Relaxed crystal structures

Mg3Al2O6 (C2/m), relaxed in r2SCAN:
{"group": "C2/m", "cell": {"a": 5.022, "b": 8.671, "c": 4.952, "beta": 110.02}, "sites": [["Al", "4g", 0, 0.1703, 0], ["Mg", "2c", 0, 0, 0.5], ["Mg", "4h", 0, 0.6564, 0.5], ["O", "4i", 0.216, 0, 0.2414], ["O", "8j", 0.2651, 0.3164, 0.2373]]}

LiAlO2 (P63mc), relaxed in r2SCAN:
{"group": "P6_3mc", "cell": {"a": 2.786, "c": 9.644}, "sites": [["Al", "2b", "1/3", "2/3", 0], ["Li", "2b", "1/3", "2/3", 0.7418], ["O", "2a", 0, 0, 0.1072], ["O", "2b", "1/3", "2/3", 0.3946]]}
